Relaxed structures: Fm-3m Al(111) on P63/mcm Ti5Si3(0001)

7 cells of Al(111) on 1 of Ti5Si3(0001), with [12-3] along [11-20]; the film is strained by +0.0% and +0.0% in the plane and +0.2% along its normal. The learned potential PET-MAD placed the film on the substrate, for up to three pairs of terminations. DFT then relaxed up to 6 Å on each side of the interface, with the rest of the substrate held and the rest of the film rigid, and the same atoms of each slab alone.

The interface (Al42Si15Ti25), relaxed in r2SCAN+rVV10:
82
Lattice="7.44 0 0 -3.72 6.4432 0 0 0 38.4" pbc="T T F"
Ti 3.716 2.153 6.504
Si 2.938 0.02 7.657
Si 5.954 2.535 7.657
Si 2.268 3.892 7.662
Ti 5.614 0.019 7.889
Ti 0.928 1.572 7.889
Ti 4.617 4.86 7.89
Ti -0.003 4.296 8.834
Ti 3.721 2.148 8.986
Ti 1.859 0.005 10.251
Ti 6.507 1.605 10.251
Si 1.445 2.544 10.276
Si -2.24 3.919 10.276
Ti 2.797 4.831 10.252
Si 0.795 6.422 10.277
Ti 3.719 2.148 11.525
Ti -0.001 4.295 11.528
Si 2.918 0 12.801
Ti 5.58 0 12.801
Ti 0.93 1.611 12.801
Si -1.459 2.527 12.801
Si 2.261 3.916 12.801
Ti -2.79 4.832 12.801
Ti 3.72 2.148 14.079
Ti 0 4.295 14.078
Ti 1.844 0.001 15.343
Ti 6.518 1.595 15.344
Ti 2.8 4.845 15.346
Si 1.466 2.54 15.36
Si -2.252 3.903 15.366
Si 0.787 6.442 15.365
Ti 3.717 2.147 16.632
Ti 0.003 4.294 16.624
Si 2.949 0.031 17.806
Si 5.941 2.537 17.805
Si 2.274 3.877 17.816
Ti 0.93 1.619 17.91
Ti -2.777 4.826 17.92
Ti 1.851 6.439 17.913
Al -0.002 4.299 19.149
Ti 3.722 2.15 19.247
Al 1.728 0.063 20.18
Al 6.527 1.462 20.176
Al 2.915 4.928 20.18
Al 1.435 2.647 20.572
Al -2.15 3.882 20.582
Al 0.716 6.369 20.582
Al 3.709 2.154 22.215
Al 5.86 0.337 22.787
Al 1.064 1.196 22.776
Al -1.008 3.044 22.799
Al 1.579 4.068 22.792
Al 4.208 4.923 22.779
Al -0.604 5.792 22.791
Al 7.429 0 25.081
Al 2.646 0.921 25.081
Al 5.303 1.841 25.081
Al 0.52 2.762 25.081
Al 3.177 3.682 25.081
Al -1.605 4.603 25.081
Al 1.052 5.523 25.081
Al 4.24 0.614 27.382
Al -0.543 1.534 27.382
Al 2.115 2.455 27.382
Al 4.772 3.375 27.382
Al -0.011 4.296 27.382
Al 2.646 5.216 27.382
Al -2.137 6.137 27.382
Al 5.839 0.303 29.679
Al 1.056 1.223 29.679
Al 3.713 2.143 29.679
Al -1.07 3.064 29.679
Al 1.587 3.984 29.679
Al 4.244 4.905 29.679
Al -0.539 5.825 29.679
Al 2.649 0.91 31.998
Al 5.306 1.83 31.998
Al 0.523 2.751 31.998
Al 3.18 3.671 31.998
Al -1.603 4.592 31.998
Al 1.054 5.512 31.998
Al 3.711 6.432 31.998

The strained slab of Fm-3m Al(111) alone (Al42), relaxed in r2SCAN+rVV10:
42
Lattice="7.44 0 0 -3.72 6.4432 0 0 0 25.6" pbc="T T F"
Al 4.272 0.619 6.998
Al -0.511 1.539 6.998
Al 2.146 2.46 6.998
Al 4.803 3.38 6.998
Al 0.02 4.301 6.998
Al 2.677 5.221 6.998
Al -2.106 6.142 6.998
Al 5.845 0.316 9.33
Al 1.062 1.237 9.33
Al 3.719 2.157 9.33
Al -1.063 3.078 9.33
Al 1.594 3.998 9.33
Al 4.251 4.918 9.33
Al -0.532 5.839 9.33
Al -0.003 0.015 11.65
Al 2.654 0.936 11.65
Al 5.311 1.856 11.65
Al 0.528 2.777 11.65
Al 3.185 3.697 11.65
Al -1.597 4.618 11.65
Al 1.06 5.538 11.65
Al 4.248 0.629 13.951
Al -0.535 1.55 13.951
Al 2.123 2.47 13.951
Al 4.78 3.39 13.951
Al -0.003 4.311 13.951
Al 2.654 5.231 13.951
Al -2.129 6.152 13.951
Al 5.847 0.318 16.248
Al 1.064 1.238 16.248
Al 3.721 2.159 16.248
Al -1.062 3.079 16.248
Al 1.595 3.999 16.248
Al 4.252 4.92 16.248
Al -0.53 5.84 16.248
Al 0 0.004 18.567
Al 2.657 0.925 18.567
Al 5.314 1.845 18.567
Al 0.531 2.766 18.567
Al 3.188 3.686 18.567
Al -1.595 4.607 18.567
Al 1.062 5.527 18.567

The interface (Al42Si15Ti25), relaxed in r2SCAN+rVV10:
82
Lattice="7.44 0 0 -3.72 6.4432 0 0 0 38.4" pbc="T T F"
Si 2.897 0.001 6.814
Si -1.446 2.507 6.816
Si 2.274 3.939 6.816
Ti 5.627 0.003 6.915
Ti 0.911 1.574 6.911
Ti -2.811 4.874 6.914
Ti 3.72 2.148 7.88
Ti -0.001 4.296 7.88
Si 4.505 0 9.299
Ti -0.922 1.597 9.335
Si 1.468 2.542 9.296
Si -2.252 3.9 9.298
Ti 2.799 4.844 9.336
Ti -1.875 6.442 9.333
Ti 3.72 2.148 10.568
Ti 0 4.295 10.568
Si 2.918 0 11.848
Ti 5.58 0 11.848
Ti 0.93 1.611 11.848
Si -1.459 2.527 11.848
Si 2.261 3.916 11.848
Ti -2.79 4.832 11.848
Ti 3.72 2.148 13.121
Ti 0 4.295 13.124
Si 4.504 0.001 14.408
Ti 6.517 1.597 14.386
Si 1.466 2.539 14.406
Si -2.251 3.902 14.409
Ti 2.796 4.842 14.39
Ti -1.874 6.442 14.387
Ti 3.718 2.151 15.679
Ti 0.004 4.296 15.679
Si 2.955 0.001 16.845
Si -1.472 2.56 16.843
Ti 5.583 0.004 16.922
Ti 0.932 1.612 16.929
Si 2.245 3.893 16.857
Ti -2.787 4.835 16.925
Ti 3.733 2.152 18.259
Ti -0.006 4.305 18.286
Al 1.833 0.062 19.14
Al 6.476 1.556 19.141
Al 2.861 4.842 19.139
Al 1.298 2.601 19.955
Al -2.122 4.031 19.968
Al 0.831 6.265 19.976
Al 3.722 2.15 20.765
Al 7.431 0 21.393
Al -0.571 2.75 22.259
Al 1.6 4.566 22.274
Al -1.059 5.545 22.28
Al 1.94 1.757 22.549
Al 4.938 0.8 22.55
Al 4.256 3.875 22.557
Al 3.18 0.609 24.77
Al 0.523 1.53 24.77
Al 5.306 2.45 24.77
Al 2.649 3.371 24.77
Al -0.008 4.291 24.77
Al -2.666 5.212 24.77
Al 2.117 6.132 24.77
Al 1.586 0.303 27.071
Al 6.369 1.223 27.071
Al 3.712 2.143 27.071
Al 1.055 3.064 27.071
Al -1.603 3.984 27.071
Al 3.18 4.905 27.071
Al 0.523 5.825 27.071
Al 7.43 0.002 29.368
Al 4.772 0.922 29.368
Al 2.115 1.843 29.368
Al -0.542 2.763 29.368
Al 4.241 3.683 29.368
Al 1.584 4.604 29.368
Al -1.073 5.524 29.368
Al 3.172 0.617 31.688
Al 0.515 1.538 31.688
Al 5.298 2.458 31.688
Al 2.64 3.379 31.688
Al -0.017 4.299 31.688
Al -2.674 5.22 31.688
Al 2.109 6.14 31.688

The interface (Al42Si15Ti25), relaxed in r2SCAN+rVV10:
82
Lattice="7.44 0 0 -3.72 6.4432 0 0 0 38.4" pbc="T T F"
Ti 3.717 2.154 6.681
Ti -0.004 4.294 6.68
Si 2.938 0.001 7.855
Si -1.47 2.546 7.86
Si 2.251 3.902 7.857
Ti 5.593 0.002 8.1
Ti 0.925 1.598 8.099
Ti -2.797 4.849 8.099
Ti 3.72 2.147 9.178
Ti -0.001 4.296 9.177
Ti -0.928 1.607 10.479
Si 1.461 2.529 10.519
Si -2.259 3.912 10.519
Ti 2.793 4.834 10.48
Ti -1.861 6.441 10.479
Si 0.801 6.442 10.52
Ti 3.72 2.148 11.756
Ti -0.001 4.295 11.756
Si 2.918 0 13.034
Ti 5.58 0 13.034
Ti 0.93 1.611 13.034
Si -1.459 2.527 13.034
Si 2.261 3.916 13.034
Ti -2.79 4.832 13.034
Ti 3.72 2.147 14.328
Ti 0.001 4.296 14.31
Si 4.493 0.009 15.593
Ti -0.921 1.597 15.581
Si 1.48 2.546 15.592
Si 5.184 3.888 15.589
Ti 2.795 4.849 15.578
Ti -1.878 6.439 15.575
Ti -0.002 4.295 16.884
Ti 3.721 2.148 17.008
Ti 5.611 0.001 18.029
Ti 0.906 1.574 18.022
Si -1.458 2.576 18.049
Si 2.218 3.892 18.044
Ti 4.629 4.867 18.022
Si -0.767 6.419 18.041
Al -0.002 4.301 19.639
Al 4.245 0.616 20.318
Al -0.586 1.512 20.311
Al 2.113 2.458 20.313
Al 4.779 3.383 20.316
Al 2.699 5.189 20.309
Al -2.134 6.195 20.306
Al -1.059 3.099 22.518
Al 1.553 3.996 22.514
Al -0.535 5.818 22.518
Al 5.836 0.306 22.609
Al 1.047 1.236 22.607
Al 3.703 2.154 22.59
Al 4.245 4.918 22.606
Al 7.427 0.003 24.893
Al 2.644 0.924 24.893
Al 5.301 1.844 24.893
Al 0.518 2.764 24.893
Al 3.175 3.685 24.893
Al -1.607 4.605 24.893
Al 1.05 5.526 24.893
Al 4.238 0.617 27.194
Al -0.544 1.537 27.194
Al 2.113 2.458 27.194
Al 4.77 3.378 27.194
Al -0.013 4.299 27.194
Al 2.644 5.219 27.194
Al -2.139 6.139 27.194
Al 5.837 0.305 29.491
Al 1.054 1.226 29.491
Al 3.711 2.146 29.491
Al -1.072 3.067 29.491
Al 1.585 3.987 29.491
Al 4.242 4.908 29.491
Al -0.54 5.828 29.491
Al 2.647 0.912 31.81
Al 5.304 1.833 31.81
Al 0.521 2.753 31.81
Al 3.178 3.674 31.81
Al -1.605 4.594 31.81
Al 1.052 5.515 31.81
Al 3.71 6.435 31.81
